Relaxed structures: Fdd2 Ba3P4(010) on Cmc21 SrBi2Ta2O9(100)

2 cells of Ba3P4(010) on 3 of SrBi2Ta2O9(100), with [101] along [01-1]; the film is strained by +4.1% and −4.0% in the plane and +0.1% along its normal. The learned potential PET-MAD placed the film on the substrate, for up to three pairs of terminations. DFT then relaxed up to 6 Å on each side of the interface, with the rest of the substrate held and the rest of the film rigid, and the same atoms of each slab alone.

The interface (30 Ba, 24 Bi, 108 O, 40 P, 12 Sr and 24 Ta atoms), relaxed in r2SCAN+rVV10:
238
Lattice="5.518 5.5331 0 -11.036 5.5331 0 0 0 61.44" pbc="T T F"
O -6.881 5.213 6.685
O -1.363 5.213 6.685
O 4.155 5.213 6.685
O -9.643 5.875 6.685
O -4.125 5.875 6.685
O 1.394 5.875 6.685
Bi -0.221 0.95 7.795
Bi -8.499 4.596 7.783
Bi -2.981 4.596 7.783
Bi 2.537 4.596 7.783
Bi -5.739 6.483 7.795
Bi -0.221 6.483 7.795
O -5.403 4.758 9.095
O 0.115 4.758 9.095
O -8.164 6.312 9.095
O -2.646 6.312 9.095
O 2.872 6.312 9.095
O -5.403 10.291 9.095
O -1.224 2.709 10.835
O -3.985 2.82 10.841
O 1.533 2.82 10.841
O -6.742 8.242 10.835
O -1.224 8.242 10.835
O -3.985 8.353 10.841
Ta -2.684 1.353 10.897
Ta -5.444 4.178 10.895
Ta 0.074 4.178 10.895
Ta -8.202 6.886 10.897
Ta -2.684 6.886 10.897
Ta -5.444 9.712 10.895
O -6.831 5.49 11.356
O -1.313 5.49 11.356
O 4.205 5.49 11.356
O -9.591 5.575 11.355
O -4.073 5.575 11.355
O 1.445 5.575 11.355
Sr 0.034 1.392 12.973
O -2.627 1.611 12.973
O -5.386 3.922 12.973
O 0.132 3.922 12.973
Sr -8.243 4.141 12.973
Sr -2.725 4.141 12.973
Sr 2.792 4.141 12.973
Sr -5.484 6.925 12.973
Sr 0.034 6.925 12.973
O -8.145 7.144 12.973
O -2.627 7.144 12.973
O -5.386 9.455 12.973
O -6.867 5.449 14.685
O -1.349 5.449 14.685
O 4.169 5.449 14.685
O -9.626 5.617 14.685
O -4.108 5.617 14.685
O 1.41 5.617 14.685
Ta -2.686 1.373 15.074
O -1.154 2.648 15.074
O -3.913 2.885 15.074
O 1.605 2.885 15.074
Ta -5.444 4.16 15.074
Ta 0.074 4.16 15.074
Ta -8.204 6.906 15.074
Ta -2.686 6.906 15.074
O -6.672 8.182 15.074
O -1.154 8.182 15.074
O -3.913 8.418 15.074
Ta -5.445 9.693 15.074
O -5.366 4.501 16.923
O 0.152 4.501 16.923
O -8.125 6.566 16.923
O -2.607 6.566 16.923
O 2.911 6.566 16.923
O -5.366 10.034 16.923
Bi -0.213 1.216 17.917
Bi -8.49 4.317 17.917
Bi -2.972 4.317 17.917
Bi 2.546 4.317 17.917
Bi -5.731 6.749 17.917
Bi -0.213 6.749 17.917
O -1.463 2.712 19.129
O -4.222 2.821 19.129
O 1.296 2.821 19.129
O -6.981 8.245 19.129
O -1.463 8.245 19.129
O -4.222 8.354 19.129
O -6.981 5.479 19.194
O -1.463 5.479 19.194
O 4.055 5.479 19.194
O -9.74 5.588 19.194
O -4.222 5.588 19.194
O 1.296 5.588 19.194
Bi -2.972 1.55 20.405
Bi -5.731 3.983 20.405
Bi -0.213 3.983 20.405
Bi -8.49 7.083 20.405
Bi -2.972 7.083 20.405
Bi -5.731 9.516 20.405
O 0.152 1.734 21.4
O -2.607 3.799 21.4
O 2.911 3.799 21.4
O -5.366 7.267 21.4
O 0.152 7.267 21.4
O -2.607 9.332 21.4
Ta 0.074 1.393 23.248
Ta -8.204 4.14 23.248
Ta -2.685 4.14 23.248
Ta 2.833 4.14 23.248
O -6.672 5.415 23.249
O -1.154 5.415 23.249
O 4.364 5.415 23.249
O -9.431 5.651 23.249
O -3.913 5.651 23.249
O 1.605 5.651 23.249
Ta -5.444 6.926 23.248
Ta 0.073 6.926 23.248
O -1.349 2.682 23.637
O -4.108 2.851 23.637
O 1.41 2.851 23.637
O -6.867 8.215 23.637
O -1.349 8.215 23.637
O -4.108 8.384 23.637
O 0.132 1.156 25.35
Sr -2.725 1.375 25.35
Sr -5.484 4.158 25.35
Sr 0.034 4.158 25.35
O -8.145 4.378 25.35
O -2.627 4.378 25.35
O 2.891 4.378 25.35
O -5.386 6.689 25.35
O 0.132 6.689 25.35
Sr -8.243 6.908 25.35
Sr -2.725 6.908 25.35
Sr -5.484 9.691 25.35
O -4.078 2.822 26.986
O -6.84 8.243 26.987
O -1.32 8.247 27.012
O -4.071 8.335 27.02
O -1.326 2.738 27.052
O 1.444 2.81 27.14
Ta -8.203 4.146 27.401
Ta -2.675 4.136 27.405
O -6.73 5.458 27.43
O -1.238 5.498 27.449
O 4.301 5.48 27.381
O -3.979 5.601 27.449
Ta -5.466 6.926 27.384
Ta 0.105 6.916 27.397
Ta 0.08 1.407 27.532
Ta 2.872 4.126 27.53
O -9.492 5.582 27.48
O 1.542 5.587 27.476
O -5.441 7.381 29.234
O 0.158 7.387 29.236
O -0.13 1.681 29.349
O -2.75 3.737 29.282
O 3.163 3.779 29.326
O -2.631 9.204 29.261
Bi -2.831 7.25 30.046
Bi -2.326 1.968 30.351
Bi -5.752 9.062 30.492
Bi -5.459 3.482 30.567
Bi -8.542 6.995 31.136
Bi 0.226 4.526 31.279
O -1.358 7.8 31.488
O -4.118 8.011 31.463
O -3.985 2.604 31.708
O -1.262 3.063 31.725
O -6.821 7.965 31.881
O 1.558 3.108 32.067
P -8.756 5.615 33.525
Ba -2.872 7.857 33.617
P -0.288 5.469 33.731
Ba -0.144 2.208 33.87
Ba -4.241 2.588 34.297
Ba -7.203 8.16 34.488
P -6.955 4.86 34.81
P -4.945 5.727 35.022
P 1.225 4.773 35.162
P 3.269 5.714 35.188
P -4.59 7.451 36.361
P -1.871 1.925 36.496
Ba -10.251 5.208 36.541
Ba -1.98 5.247 36.546
Ba -6.136 5.198 38.05
Ba 2.127 5.207 38.175
P -8.705 7.415 38.209
P -0.449 7.445 38.243
P -9.18 5.692 39.502
P -0.903 5.692 39.502
Ba -0.507 2.482 39.584
P -3.019 4.784 39.628
Ba -3.266 8.015 39.584
P -5.779 10.318 39.628
P -4.599 5.604 40.993
P 3.678 5.604 40.993
Ba -4.564 2.363 41.099
Ba -7.323 7.896 41.099
Ba -10.08 5.129 42.648
Ba -1.803 5.129 42.648
P 0.918 2.837 42.757
P -1.841 8.371 42.757
P -8.532 7.552 44.117
P -0.255 7.552 44.117
P -3.656 2.92 44.243
Ba -6.02 5.245 44.166
Ba 2.257 5.245 44.166
P -6.415 8.453 44.243
P -3.184 4.642 45.539
P -5.943 10.175 45.539
Ba -0.622 2.419 45.61
Ba -3.381 7.952 45.61
Ba -4.758 2.421 47.253
P -7.329 4.647 47.324
P 0.948 4.647 47.324
Ba -7.517 7.954 47.253
P 0.476 2.926 48.619
P -2.283 8.459 48.619
P -1.64 2.018 48.745
Ba -10.164 5.248 48.701
Ba -1.887 5.248 48.701
P -4.399 7.551 48.745
P -3.206 2.837 50.111
P -5.965 8.37 50.111
Ba -5.983 5.129 50.257
Ba 2.294 5.129 50.257
Ba -0.367 2.32 51.771
Ba -3.126 7.853 51.771
P -8.755 5.566 51.988
P -0.478 5.566 51.988
Ba -4.438 2.489 53.058
Ba -7.197 8.022 53.058
P -7.154 4.771 53.419
P 1.123 4.771 53.419
P -5.049 5.674 53.391
P 3.228 5.674 53.391
P -1.726 1.846 54.661
Ba -1.977 5.047 54.731
P -4.485 7.379 54.661
Ba -4.736 10.581 54.731

The strained slab of Fdd2 Ba3P4(010) alone (30 Ba and 40 P atoms), relaxed in r2SCAN+rVV10:
70
Lattice="5.518 5.5331 0 -11.036 5.5331 0 0 0 34.56" pbc="T T F"
Ba -0.217 2.232 6.656
Ba -2.976 7.765 6.655
P -8.762 5.46 6.803
P -0.485 5.46 6.803
P -5.023 5.58 8.117
P 3.254 5.58 8.118
P -7.172 4.732 8.194
P 1.105 4.732 8.195
Ba -7.438 7.873 8.305
Ba 0.839 7.873 8.305
P -1.724 1.785 9.43
P -4.483 7.318 9.429
Ba -1.983 5.083 9.641
Ba -4.742 10.616 9.641
Ba -6.078 5.171 11.236
Ba 2.198 5.171 11.237
P -8.679 7.373 11.352
P -0.402 7.373 11.352
P -9.133 5.636 12.633
P -0.856 5.636 12.633
Ba -0.46 2.425 12.715
Ba -3.219 7.958 12.715
P -2.973 4.728 12.759
P -5.732 10.261 12.759
P -4.553 5.548 14.124
P 3.724 5.548 14.124
Ba -4.517 2.307 14.229
Ba -7.276 7.84 14.229
Ba -10.033 5.072 15.779
Ba -1.756 5.072 15.779
P 0.965 2.781 15.888
P -1.794 8.314 15.888
P -8.485 7.495 17.248
P -0.208 7.495 17.248
Ba -5.974 5.189 17.297
Ba 2.303 5.189 17.297
P -3.609 2.864 17.374
P -6.368 8.397 17.374
Ba -0.575 2.363 18.741
P -3.137 4.586 18.67
Ba -3.334 7.896 18.741
P -5.896 10.119 18.67
Ba -4.711 2.365 20.384
Ba -7.47 7.898 20.384
P -7.282 4.591 20.455
P 0.995 4.591 20.455
P 0.523 2.869 21.75
P -2.236 8.402 21.75
Ba -10.117 5.192 21.832
Ba -1.84 5.192 21.832
P -1.593 1.961 21.876
P -4.352 7.495 21.876
P -3.159 2.78 23.242
P -5.918 8.313 23.242
Ba -5.936 5.073 23.388
Ba 2.341 5.073 23.388
Ba -0.321 2.263 24.902
Ba -3.08 7.796 24.902
P -8.708 5.509 25.119
P -0.431 5.509 25.119
Ba -4.391 2.433 26.189
Ba -7.15 7.966 26.189
P -5.002 5.618 26.522
P 3.275 5.618 26.522
P -7.107 4.714 26.55
P 1.17 4.714 26.55
P -1.679 1.789 27.792
P -4.438 7.322 27.792
Ba -1.93 4.991 27.862
Ba -4.689 10.524 27.862
